Relaxed structures from a DFT study of interstitial H in amorphous In-Ga-Zn oxide (In:Ga:Zn = 1:4:1)

They can include metastable forms and reference structures, such as a clean host or a free molecule. Learned potentials proposed many of the starting structures, and made any amorphous part.

A periodic cell (Ga48HIn12O102Zn12, charge +1), relaxed in r2SCAN:
175
Lattice="12.8856 0 0 0 12.8856 0 0 0 12.8856" pbc="T T T"
In 11.855 8.279 0.048
O 9.763 4.384 0.099
O 12.24 3.069 0.226
Ga 1.918 7.874 0.244
O 7.423 3.409 0.334
O 4.546 12.14 0.314
Ga 6.317 0.078 0.449
Ga 9.047 2.544 0.597
O 4.33 4.197 0.684
O 5.697 8.24 0.746
O 8.379 0.737 0.797
Ga 1.763 10.829 0.908
O 5.462 1.625 1.012
O 3.43 6.675 0.98
Ga 11.416 11.707 1.007
O 2.815 9.295 1.072
O 12.349 0.418 1.193
Ga 10.302 6.027 1.291
O 8.122 8.964 1.323
O 12.775 10.445 1.252
H 2.388 5.384 1.504
O 0.568 7.551 1.47
O 1.634 4.741 1.613
Ga 7.288 7.237 1.552
Zn 6.354 9.943 1.662
In 3.769 0.685 1.821
O 2.155 2.088 1.836
O 6.85 11.744 1.766
O 10.822 7.979 1.891
O 9.881 11.258 1.874
Ga 4.153 8.064 1.993
O 2.087 12.282 1.967
O 10.094 2.393 2.127
Ga 11.695 3.265 2.055
Ga 8.519 12.431 2.204
O 11.572 5.076 2.283
O 8.716 6.083 2.319
Zn 5.053 4.676 2.393
Ga 0.804 0.755 2.463
O 5.907 6.527 2.731
Zn 9.645 9.426 2.703
Zn 0.311 6.042 2.807
In 12.646 9.09 2.933
O 5.051 9.33 2.969
Ga 1.828 3.498 3.128
O 0.092 2.501 3.184
O 6.207 3.706 3.709
O 3.599 4.045 3.693
O 4.158 1.196 3.849
O 3.055 7.161 3.824
O 8.44 0.251 3.89
Zn 9.73 1.766 3.931
Ga 9.173 6.689 3.996
O 8.549 8.371 3.951
O 1.447 9.895 4.035
O 11.157 10.031 4.003
O 0.216 7.487 4.239
O 0.811 0.209 4.287
O 1.201 4.878 4.278
Ga 6.07 6.806 4.536
Ga 4.894 2.716 4.588
O 9.235 3.453 4.822
Ga 3.038 5.519 4.797
In 4.844 10.068 4.825
O 3.526 11.666 4.809
Ga 7.533 3.994 4.882
Ga 1.996 8.301 4.853
Ga 1.692 11.567 4.873
O 11.074 0.908 4.962
O 10.593 6.157 4.979
O 7.707 5.927 5.08
Ga 12.783 1.621 5.323
Ga 4.714 0.12 5.365
O 6.095 11.641 5.391
Ga 7.827 12.212 5.36
O 6.193 8.407 5.485
O 6.055 1.457 5.598
O 4.812 5.932 5.622
O 11.93 3.414 5.682
Ga 12.046 7.252 5.715
Zn 8.072 8.993 5.718
Ga 10.755 10.394 5.722
O 8.878 10.714 5.678
O 1.505 2.592 5.88
Ga 10.457 4.454 5.863
O 3.558 8.908 5.979
Ga 0.626 4.318 6.172
O 4.229 3.34 6.287
O 11.224 8.707 6.512
O 2.302 5.271 6.559
O 1.194 8.055 6.611
O 6.985 3.877 6.664
O 1.308 11.256 6.663
O 12.462 5.853 6.81
O 8.362 0.315 6.918
In 10.501 0.516 6.884
O 3.71 0.666 6.974
Ga 2.886 2.333 7.055
Ga 5.302 4.659 7.062
Ga 8.11 6.007 7.057
O 8.656 7.771 7.129
O 11.192 11.476 7.121
Zn 6.967 1.981 7.18
In 5.101 7.862 7.209
O 12.599 1.001 7.281
O 9.537 4.932 7.423
In 2.299 9.688 7.534
Ga 1.898 6.676 7.646
O 6.371 6.209 7.735
Ga 10.263 8.199 7.985
O 4.048 10.877 7.99
Zn 0.072 11.959 8.021
O 0.122 3.846 8.195
O 10.35 2.038 8.386
O 3.467 7.387 8.351
Ga 3.352 12.51 8.433
O 6.271 9.129 8.544
Ga 12.186 2.294 8.568
Ga 12.143 5.441 8.686
Ga 8.075 12.73 8.713
O 4.999 4.392 8.889
O 2.743 2.447 8.963
O 11.03 6.923 9.032
O 9.487 9.505 9.045
O 6.394 12.133 8.992
O 7.393 1.633 9.127
O 0.949 6.239 9.163
Ga 5.402 10.612 9.205
O 1.686 12.659 9.15
Ga 7.842 8.754 9.466
O 2.129 9.463 9.561
O 8.036 6.981 9.78
O 12.487 10.909 9.768
In 9.223 2.852 9.869
In 6.295 5.781 9.909
Zn 9.608 5.891 9.876
O 9.352 12.361 9.905
Ga 3.992 3.361 10.015
Ga 1.675 1.307 10.154
O 12.709 1.633 10.245
O 11.007 4.449 10.161
Zn 3.402 8.161 10.188
O 4.185 12.865 10.15
Ga 5.932 0.794 10.262
O 8.173 4.51 10.446
In 10.561 10.733 10.419
Ga 1.681 5.677 10.712
Ga 0.994 10.235 10.736
O 4.967 7.17 10.911
O 4.662 10.179 10.866
O 5.235 2.407 11.01
O 3.18 4.595 11.147
O 7.483 9.366 11.21
O 6.924 0.049 11.606
O 2.486 7.064 11.565
Ga 3.8 11.692 11.603
O 9.782 1.942 11.726
O 0.532 4.737 11.698
Zn 8.91 0.095 11.777
O 2.227 1.71 11.81
Zn 5.704 8.766 11.789
O 6.006 5.045 11.891
Ga 11.553 4.614 11.983
O 0.646 8.911 11.971
O 10.276 9.28 11.964
O 2.004 11.314 11.961
In 11.815 1.231 12.105
O 10.874 12.172 12.143
Ga 7.979 4.941 12.293
Ga 4.283 5.849 12.319
Ga 8.637 8.624 12.434
O 11.146 6.378 12.509
Ga 5.623 3.125 12.749
O 8.107 6.777 12.753
In 1.702 3.358 12.859

A periodic cell (Ga48HIn12O102Zn12, charge +1), relaxed in HSE06:
175
Lattice="12.8856 0 0 0 12.8856 0 0 0 12.8856" pbc="T T T"
O 9.78 4.386 0.084
In 11.855 8.282 0.052
O 12.233 3.057 0.221
Ga 1.907 7.895 0.237
O 7.441 3.419 0.317
O 4.539 12.165 0.314
Ga 6.309 0.086 0.458
Ga 9.053 2.552 0.601
O 4.406 4.245 0.693
O 5.734 8.27 0.726
O 8.385 0.75 0.808
O 3.447 6.718 0.943
Ga 1.749 10.854 0.891
O 5.458 1.634 1.009
O 2.817 9.325 1.039
Ga 11.416 11.715 1.022
O 12.352 0.423 1.189
Ga 10.335 6.027 1.3
O 8.146 8.951 1.319
O 12.782 10.471 1.285
H 2.409 5.364 1.48
O 0.581 7.573 1.478
O 1.657 4.734 1.595
Ga 7.323 7.229 1.557
Zn 6.406 9.943 1.682
In 3.766 0.702 1.817
O 2.153 2.09 1.829
O 6.862 11.754 1.76
O 10.847 7.988 1.889
Ga 4.18 8.145 1.879
O 9.884 11.277 1.892
O 2.089 12.3 1.954
O 10.093 2.414 2.135
Ga 11.699 3.264 2.054
Ga 8.52 12.447 2.212
O 11.598 5.072 2.282
O 8.753 6.086 2.318
Zn 5.081 4.684 2.421
Ga 0.801 0.755 2.47
O 5.959 6.526 2.727
Zn 9.669 9.424 2.706
Zn 0.334 6.05 2.814
In 12.66 9.096 2.941
O 5.056 9.331 2.955
Ga 1.834 3.499 3.118
O 0.1 2.499 3.171
O 6.21 3.691 3.731
O 3.599 4.034 3.695
O 4.169 1.185 3.841
O 8.438 0.252 3.9
Zn 9.722 1.777 3.941
O 3.026 7.133 3.879
O 8.563 8.363 3.949
Ga 9.167 6.68 4.004
O 11.172 10.032 4.004
O 1.447 9.886 4.054
O 0.197 7.492 4.247
O 0.801 0.204 4.292
O 1.2 4.856 4.277
Ga 6.054 6.806 4.53
Ga 4.893 2.703 4.595
O 9.221 3.455 4.848
Ga 3.029 5.501 4.809
In 4.824 10.064 4.804
O 3.516 11.662 4.815
Ga 7.524 3.998 4.906
Ga 1.987 8.289 4.872
Ga 1.683 11.562 4.883
O 11.065 0.924 4.982
O 10.577 6.148 4.994
O 7.698 5.929 5.085
Ga 12.777 1.614 5.347
Ga 4.706 0.11 5.365
O 6.087 11.629 5.367
Ga 7.817 12.207 5.362
O 6.178 8.404 5.473
O 6.042 1.439 5.61
O 4.816 5.913 5.614
O 11.919 3.417 5.688
Ga 12.031 7.239 5.714
Zn 8.059 8.994 5.702
Ga 10.746 10.389 5.715
O 8.873 10.712 5.663
O 1.489 2.58 5.907
Ga 10.446 4.453 5.879
O 3.568 8.926 5.991
Ga 0.617 4.309 6.176
O 4.223 3.331 6.286
O 11.216 8.699 6.504
O 2.292 5.26 6.563
O 1.21 8.056 6.626
O 6.968 3.865 6.674
O 1.305 11.247 6.67
O 12.468 5.852 6.81
O 8.36 0.291 6.933
In 10.493 0.509 6.889
O 3.701 0.663 6.977
Ga 8.086 6.037 7.049
Ga 2.885 2.33 7.062
Ga 5.293 4.655 7.06
O 8.648 7.79 7.133
O 11.184 11.479 7.102
Zn 6.964 1.97 7.184
In 5.097 7.873 7.202
O 12.574 0.999 7.299
O 9.504 4.955 7.426
In 2.303 9.691 7.535
Ga 1.904 6.669 7.646
O 6.35 6.215 7.721
Ga 10.269 8.199 7.982
O 4.037 10.883 8.013
Zn 0.066 11.957 8.021
O 0.102 3.834 8.189
O 3.471 7.39 8.339
O 10.334 2.019 8.404
Ga 3.354 12.519 8.445
O 6.264 9.124 8.548
Ga 12.166 2.292 8.584
Ga 12.165 5.439 8.691
Ga 8.071 12.717 8.727
O 4.992 4.394 8.887
O 2.751 2.459 8.967
O 11.029 6.908 9.008
O 6.396 12.124 9.011
O 7.391 1.616 9.138
O 9.495 9.484 9.059
O 0.968 6.21 9.163
Ga 5.401 10.609 9.207
O 1.689 12.679 9.152
Ga 7.846 8.728 9.447
O 2.111 9.468 9.553
Zn 9.582 5.82 9.735
O 8.017 6.95 9.742
O 12.474 10.921 9.778
In 9.205 2.812 9.886
In 6.273 5.783 9.896
O 9.337 12.332 9.922
Ga 3.99 3.372 10.032
Ga 1.671 1.326 10.149
O 11.018 4.44 10.145
Zn 3.371 8.144 10.178
O 4.191 12.87 10.156
Ga 5.931 0.795 10.277
O 12.704 1.633 10.261
O 8.188 4.485 10.426
In 10.559 10.722 10.428
Ga 1.683 5.671 10.729
Ga 0.991 10.251 10.731
O 4.939 7.154 10.921
O 4.667 10.189 10.868
O 5.242 2.417 11.012
O 3.202 4.63 11.152
O 7.496 9.326 11.193
O 2.414 7.101 11.547
O 6.921 0.057 11.621
Ga 3.807 11.696 11.605
O 9.782 1.931 11.732
O 0.522 4.718 11.686
Zn 8.906 0.083 11.795
O 2.25 1.765 11.782
Zn 5.709 8.754 11.755
O 6.04 5.051 11.858
O 2.009 11.333 11.95
Ga 11.537 4.624 11.962
O 0.625 8.972 12.004
O 10.278 9.276 11.967
In 11.798 1.219 12.104
O 10.875 12.168 12.155
Ga 8 4.943 12.264
Ga 4.318 5.832 12.328
Ga 8.645 8.607 12.427
O 11.178 6.378 12.533
Ga 5.645 3.13 12.749
O 8.121 6.769 12.755
In 1.619 3.332 12.865

A periodic cell (Ga48In12O102Zn12), relaxed in r2SCAN:
174
Lattice="12.8856 0 0 0 12.8856 0 0 0 12.8856" pbc="T T T"
In 11.881 8.264 0.047
In 1.902 3.455 0.077
O 9.715 4.411 0.116
O 12.134 3.068 0.214
O 7.395 3.397 0.341
Ga 1.958 7.819 0.276
O 4.567 12.127 0.318
Ga 6.329 0.102 0.456
Ga 9.054 2.571 0.61
O 4.189 4.137 0.628
O 5.769 8.327 0.709
O 8.382 0.756 0.802
Ga 1.752 10.803 0.892
O 5.44 1.623 1.023
O 3.538 6.725 0.96
O 2.837 9.295 1.039
Ga 11.424 11.696 0.998
O 12.378 0.39 1.179
O 12.768 10.417 1.245
Ga 10.305 6.005 1.3
O 8.167 8.977 1.319
O 0.587 7.554 1.47
Ga 7.306 7.255 1.551
O 1.345 4.559 1.699
Zn 6.42 9.982 1.66
In 3.77 0.636 1.847
O 6.863 11.782 1.788
O 2.162 2.001 1.913
O 10.836 7.982 1.882
Ga 4.24 8.149 1.887
O 9.89 11.27 1.877
O 2.092 12.217 1.987
O 10.115 2.404 2.13
Ga 11.741 3.291 2.06
Ga 8.541 12.456 2.209
O 8.7 6.099 2.312
Zn 4.818 4.785 2.353
O 11.508 5.084 2.366
Ga 0.813 0.711 2.477
Zn 0.391 5.979 2.725
O 5.877 6.56 2.697
Zn 9.672 9.428 2.703
In 12.652 9.055 2.94
O 5.076 9.375 2.949
Ga 1.749 3.479 3.136
O 0.035 2.416 3.253
O 6.142 3.77 3.678
O 3.549 4.021 3.701
O 8.447 0.253 3.899
O 4.186 1.164 3.858
Zn 9.749 1.769 3.92
O 3.039 7.094 3.906
Ga 9.155 6.675 3.997
O 8.575 8.373 3.95
O 11.175 10.036 4
O 1.452 9.857 4.057
O 0.205 7.44 4.226
O 0.799 0.153 4.297
O 1.165 4.828 4.374
Ga 6.021 6.771 4.518
Ga 4.876 2.723 4.553
O 9.197 3.438 4.813
Ga 7.493 3.986 4.838
Ga 2.983 5.464 4.849
In 4.843 10.056 4.826
O 3.53 11.656 4.831
Ga 1.983 8.253 4.869
Ga 1.696 11.532 4.888
O 11.054 0.877 4.971
O 10.549 6.13 5.009
O 7.68 5.921 5.061
Ga 12.764 1.609 5.275
Ga 4.729 0.117 5.38
O 6.103 11.631 5.4
Ga 7.836 12.203 5.36
O 6.181 8.38 5.463
O 6.069 1.467 5.588
O 4.797 5.911 5.648
O 11.89 3.375 5.738
Ga 12.025 7.201 5.689
Zn 8.058 8.973 5.71
Ga 10.755 10.374 5.721
O 8.876 10.694 5.677
O 1.474 2.549 5.913
Ga 10.419 4.418 5.869
O 3.568 8.905 5.996
Ga 0.599 4.282 6.209
O 4.221 3.322 6.271
O 11.214 8.672 6.488
O 6.985 3.885 6.641
O 2.299 5.213 6.638
O 1.197 8.038 6.624
O 1.313 11.244 6.685
O 12.454 5.841 6.826
O 8.368 0.306 6.918
In 10.508 0.495 6.898
O 3.728 0.661 6.988
Ga 8.09 5.974 7.043
Ga 2.882 2.32 7.052
Ga 5.296 4.638 7.06
O 8.636 7.746 7.127
O 11.192 11.448 7.127
Zn 6.976 1.989 7.17
In 5.092 7.835 7.201
O 12.585 0.972 7.303
O 9.514 4.903 7.434
In 2.306 9.671 7.54
O 6.366 6.199 7.75
Ga 1.879 6.655 7.662
Ga 10.253 8.176 7.964
O 4.037 10.887 8
Zn 0.079 11.958 8.038
O 0.105 3.836 8.228
O 10.344 2.024 8.407
O 3.456 7.371 8.355
O 6.269 9.128 8.528
Ga 3.344 12.52 8.453
Ga 12.184 2.269 8.58
Ga 12.118 5.433 8.697
Ga 8.078 12.737 8.713
O 5.045 4.337 8.884
O 2.745 2.442 8.956
O 11.007 6.917 9.037
O 9.492 9.496 9.02
O 6.399 12.135 8.993
O 7.394 1.637 9.121
O 0.913 6.256 9.182
Ga 5.405 10.615 9.191
O 1.688 12.681 9.186
Ga 7.845 8.751 9.444
O 2.136 9.456 9.568
O 8.027 6.986 9.802
O 12.493 10.897 9.773
In 9.222 2.876 9.873
In 6.298 5.757 9.918
Zn 9.603 5.913 9.941
O 9.35 12.349 9.902
Ga 3.997 3.337 10.011
Ga 1.679 1.34 10.194
O 10.991 4.461 10.185
Zn 3.395 8.146 10.185
O 4.195 12.872 10.163
Ga 5.941 0.798 10.267
O 12.708 1.62 10.264
In 10.561 10.723 10.408
O 8.145 4.516 10.467
Ga 1.668 5.651 10.701
Ga 1.001 10.226 10.744
O 4.984 7.186 10.882
O 4.671 10.188 10.855
O 5.254 2.411 11.015
O 3.219 4.64 11.066
O 7.517 9.391 11.188
O 6.93 0.047 11.611
O 2.498 7.029 11.574
Ga 3.812 11.691 11.609
O 9.757 1.95 11.721
O 0.573 4.68 11.702
Zn 5.737 8.78 11.74
Zn 8.915 0.104 11.776
O 2.292 1.819 11.805
O 5.975 5.06 11.94
O 10.299 9.256 11.943
Ga 11.598 4.589 11.999
O 0.677 8.897 11.977
O 2.01 11.322 11.957
In 11.802 1.244 12.122
O 10.865 12.171 12.139
Ga 7.953 4.942 12.323
Ga 4.251 5.883 12.275
Ga 8.652 8.627 12.422
O 11.18 6.351 12.527
O 8.094 6.794 12.741
Ga 5.591 3.125 12.767

A periodic cell (Ga48HIn12O102Zn12, charge -1), relaxed in r2SCAN:
175
Lattice="12.8856 0 0 0 12.8856 0 0 0 12.8856" pbc="T T T"
In 11.922 8.299 0.097
In 1.765 3.369 0.182
O 9.767 4.416 0.158
O 12.214 3.094 0.338
O 7.415 3.383 0.285
Ga 2.003 7.844 0.266
O 4.582 12.206 0.299
O 3.903 4.06 0.401
Ga 6.358 0.191 0.465
Ga 9.088 2.592 0.626
O 5.794 8.471 0.666
O 8.442 0.794 0.813
O 3.657 6.734 0.925
Ga 1.769 10.808 0.889
O 2.882 9.322 0.988
Ga 11.446 11.697 1.031
O 5.428 1.689 1.05
O 12.369 0.395 1.279
O 8.27 8.979 1.302
O 12.799 10.409 1.267
Ga 10.416 6.025 1.401
O 0.685 7.538 1.498
Ga 7.449 7.276 1.643
Zn 6.558 10.056 1.562
O 6.911 11.871 1.766
In 3.791 0.629 1.878
O 1.593 4.642 1.889
Ga 4.338 8.323 1.899
O 9.91 11.304 1.918
O 2.135 1.99 1.987
O 10.966 8.014 1.962
O 2.115 12.204 2.008
Zn 3.62 5.147 2.07
O 10.07 2.422 2.208
Ga 11.7 3.234 2.16
Ga 8.574 12.515 2.241
O 11.612 5.043 2.426
O 8.851 6.128 2.384
Ga 0.82 0.658 2.545
O 6.053 6.706 2.644
Zn 9.763 9.46 2.727
Zn 0.416 5.971 2.782
O 5.162 9.735 2.836
In 12.748 9.034 2.997
O 0.025 2.389 3.335
Ga 1.725 3.395 3.307
O 3.705 7.571 3.568
O 6.338 3.683 3.68
O 3.581 4.024 3.694
O 8.423 0.28 3.943
O 4.22 1.162 3.865
Zn 9.701 1.814 4.024
O 8.733 8.421 3.989
O 11.298 10.101 4.016
Ga 9.214 6.695 4.109
O 1.571 9.763 4.084
O 0.368 7.369 4.224
O 0.78 0.086 4.341
Ga 5.429 6.999 4.292
Ga 5.027 2.721 4.438
O 1.226 4.656 4.614
Ga 2.226 8.099 4.809
In 4.822 10.102 4.77
O 9.286 3.496 4.899
Ga 7.582 4.101 4.851
Ga 1.684 11.456 4.924
O 3.501 11.694 4.925
O 11.026 0.83 4.981
O 10.692 6.17 5.053
O 7.818 5.955 5.154
Ga 3.051 5.014 5.295
H 2.519 6.575 5.317
Ga 4.718 0.142 5.441
Ga 12.734 1.526 5.356
O 6.112 8.394 5.403
Ga 7.813 12.184 5.38
O 6.08 11.645 5.464
O 6.024 1.485 5.659
O 4.8 5.892 5.688
Zn 7.992 8.959 5.666
Ga 10.751 10.357 5.715
O 8.868 10.685 5.655
Ga 12.234 7.231 5.78
O 11.857 3.296 5.899
O 1.459 2.422 6.016
Ga 10.479 4.496 5.952
O 3.572 8.917 6.001
O 4.156 3.42 6.171
Ga 0.561 4.152 6.412
O 11.24 8.664 6.472
O 7.066 3.858 6.662
O 1.13 7.985 6.688
O 1.249 11.18 6.701
In 10.444 0.448 6.905
O 12.475 5.789 6.897
O 8.322 0.27 6.966
Ga 5.421 4.617 7.037
Ga 8.115 6.061 7.023
O 3.781 0.705 7.079
Ga 2.911 2.34 7.106
O 2.261 4.91 7.066
Zn 7.024 1.987 7.192
In 5.107 7.817 7.183
O 8.599 7.855 7.21
O 11.145 11.412 7.155
O 12.507 0.924 7.317
O 9.549 5.022 7.528
In 2.272 9.616 7.537
Ga 1.841 6.586 7.692
O 6.384 6.2 7.769
Ga 10.29 8.224 7.967
O 4.002 10.879 8.013
Zn 0.037 11.918 8.055
O 3.436 7.354 8.31
O 10.225 2.049 8.365
O 0.056 3.805 8.355
Ga 12.058 2.258 8.543
O 6.263 9.117 8.511
Ga 3.337 12.512 8.492
O 5.205 4.189 8.833
Ga 12.108 5.454 8.78
Ga 8.059 12.723 8.779
O 2.725 2.397 9.028
O 9.519 9.521 9.047
O 6.382 12.119 9.046
O 11.005 6.958 9.058
O 7.381 1.623 9.174
Ga 5.391 10.593 9.173
O 1.662 12.65 9.176
O 0.863 6.31 9.258
Ga 7.87 8.718 9.381
O 2.148 9.432 9.577
Zn 9.559 5.823 9.738
O 8.026 6.967 9.836
O 12.496 10.851 9.783
Ga 4.042 3.339 9.944
In 6.327 5.708 9.916
O 9.365 12.367 9.947
In 9.208 2.804 9.964
Zn 3.403 8.107 10.147
Ga 1.552 1.313 10.158
O 12.57 1.514 10.153
O 11.006 4.49 10.243
O 4.168 12.882 10.2
Ga 5.922 0.805 10.308
O 8.151 4.488 10.497
In 10.57 10.728 10.453
Ga 1.657 5.625 10.709
Ga 1.019 10.21 10.746
O 3.267 4.73 10.813
O 5.012 7.173 10.822
O 4.676 10.183 10.846
O 5.164 2.386 11.065
O 7.55 9.367 11.143
O 6.981 0.122 11.633
O 2.527 7.002 11.589
Ga 3.829 11.669 11.623
Zn 5.76 8.772 11.701
Zn 9.009 0.142 11.827
O 9.89 1.964 11.78
O 0.607 4.67 11.784
O 1.617 1.609 11.955
O 5.933 5.03 11.967
O 0.71 8.881 11.987
O 10.328 9.244 11.971
O 2.02 11.316 11.957
Ga 11.588 4.598 12.059
In 12.053 1.244 12.168
Ga 4.223 5.888 12.154
O 10.96 12.184 12.164
Ga 7.989 4.953 12.351
Ga 8.663 8.589 12.384
O 11.276 6.355 12.646
Ga 5.544 3.198 12.802
O 8.102 6.779 12.782

A periodic cell (Ga48HIn12O102Zn12, charge -1), relaxed in HSE06:
175
Lattice="12.8856 0 0 0 12.8856 0 0 0 12.8856" pbc="T T T"
In 11.917 8.286 0.094
In 1.775 3.371 0.179
O 9.759 4.417 0.157
O 12.199 3.087 0.32
O 7.41 3.386 0.281
Ga 2 7.852 0.265
O 4.571 12.215 0.299
O 3.908 4.059 0.391
Ga 6.345 0.184 0.462
Ga 9.08 2.593 0.627
O 5.78 8.481 0.67
O 8.443 0.797 0.818
O 3.66 6.734 0.916
Ga 1.771 10.817 0.89
O 5.419 1.685 1.032
O 2.872 9.323 0.997
Ga 11.453 11.702 1.034
O 12.377 0.399 1.27
O 8.261 8.969 1.311
O 12.809 10.423 1.277
Ga 10.409 6.003 1.389
O 0.685 7.546 1.493
Zn 6.551 10.047 1.582
Ga 7.454 7.268 1.655
O 6.919 11.865 1.745
In 3.788 0.644 1.874
O 1.596 4.638 1.88
Ga 4.328 8.328 1.897
O 9.919 11.311 1.921
O 2.139 1.994 1.988
O 10.979 8.022 1.951
O 2.12 12.22 1.996
Ga 11.703 3.229 2.144
Zn 3.622 5.138 2.059
O 10.071 2.428 2.202
Ga 8.572 12.51 2.234
O 11.616 5.035 2.407
O 8.865 6.136 2.389
Ga 0.822 0.664 2.544
O 6.064 6.714 2.663
Zn 9.777 9.454 2.726
Zn 0.411 5.979 2.765
O 5.164 9.715 2.858
In 12.752 9.04 2.994
O 0.029 2.394 3.32
Ga 1.724 3.402 3.299
O 3.69 7.575 3.563
O 6.338 3.672 3.691
O 3.578 4.022 3.694
O 8.43 0.258 3.941
O 4.237 1.158 3.854
Zn 9.696 1.808 4.014
O 8.758 8.413 4
O 11.307 10.094 4.021
Ga 9.227 6.689 4.115
O 1.56 9.772 4.094
O 0.365 7.379 4.219
O 0.779 0.093 4.34
Ga 5.398 7.021 4.29
Ga 5.025 2.718 4.443
O 1.236 4.651 4.613
Ga 2.219 8.113 4.818
In 4.821 10.114 4.777
O 9.269 3.48 4.907
Ga 7.574 4.103 4.86
Ga 1.684 11.463 4.932
O 3.502 11.699 4.926
O 11.024 0.853 4.999
O 10.701 6.156 5.059
O 7.843 5.944 5.161
Ga 3.051 5.011 5.291
H 2.523 6.582 5.322
Ga 4.717 0.145 5.439
Ga 12.734 1.532 5.364
O 6.103 8.395 5.409
Ga 7.818 12.176 5.384
O 6.081 11.651 5.454
O 6.014 1.484 5.668
O 4.797 5.892 5.681
Zn 7.99 8.949 5.662
Ga 10.746 10.347 5.712
O 8.867 10.678 5.656
Ga 12.233 7.229 5.771
O 11.857 3.313 5.891
Ga 10.46 4.482 5.944
O 1.448 2.423 6.032
O 3.581 8.929 5.998
O 4.155 3.42 6.172
Ga 0.56 4.159 6.409
O 11.237 8.656 6.474
O 7.053 3.858 6.664
O 1.146 8.003 6.677
O 1.266 11.182 6.711
In 10.448 0.448 6.907
O 12.524 5.816 6.905
O 8.333 0.256 6.973
Ga 5.415 4.625 7.032
Ga 8.113 6.065 7.025
O 3.77 0.706 7.078
Ga 2.909 2.343 7.106
O 2.262 4.911 7.057
O 11.149 11.419 7.133
Zn 7.029 1.986 7.189
In 5.109 7.821 7.185
O 8.602 7.854 7.212
O 12.494 0.93 7.328
O 9.543 5.019 7.518
In 2.283 9.617 7.535
Ga 1.829 6.587 7.674
O 6.381 6.205 7.761
Ga 10.289 8.217 7.967
O 3.999 10.883 8.031
Zn 0.039 11.916 8.053
O 0.033 3.806 8.343
O 3.43 7.366 8.289
O 10.222 2.03 8.392
O 6.264 9.117 8.519
Ga 3.336 12.518 8.495
Ga 12.051 2.258 8.558
O 5.196 4.216 8.832
Ga 12.12 5.458 8.777
Ga 8.061 12.722 8.787
O 2.733 2.407 9.028
O 11.005 6.946 9.044
O 9.525 9.498 9.065
O 6.387 12.118 9.054
O 7.385 1.615 9.177
Ga 5.394 10.596 9.177
O 1.666 12.67 9.179
O 0.877 6.298 9.258
Ga 7.87 8.706 9.387
O 2.138 9.431 9.569
Zn 9.562 5.809 9.725
O 8.02 6.949 9.818
O 12.489 10.854 9.799
Ga 4.045 3.354 9.941
In 6.324 5.712 9.912
In 9.198 2.796 9.973
O 9.349 12.332 9.961
Zn 3.387 8.089 10.13
Ga 1.559 1.328 10.162
O 12.58 1.535 10.171
O 11.017 4.492 10.246
O 4.174 12.879 10.2
Ga 5.922 0.802 10.31
O 8.156 4.48 10.496
In 10.57 10.715 10.462
Ga 1.658 5.627 10.719
Ga 1.016 10.201 10.747
O 3.267 4.738 10.816
O 5.006 7.167 10.818
O 4.683 10.192 10.848
O 5.168 2.392 11.05
O 7.551 9.336 11.149
O 6.974 0.127 11.638
O 2.519 7.01 11.59
Ga 3.83 11.668 11.622
Zn 5.752 8.767 11.702
Zn 9.005 0.138 11.833
O 9.876 1.963 11.778
O 0.615 4.673 11.797
O 1.643 1.632 11.948
O 5.934 5.029 11.951
O 0.696 8.884 11.994
O 10.323 9.238 11.978
O 2.027 11.3 11.955
Ga 11.595 4.596 12.053
Ga 4.227 5.89 12.149
In 12.037 1.243 12.166
O 10.966 12.187 12.169
Ga 7.984 4.95 12.344
Ga 8.661 8.584 12.4
O 11.275 6.348 12.648
Ga 5.544 3.195 12.789
O 8.099 6.772 12.794
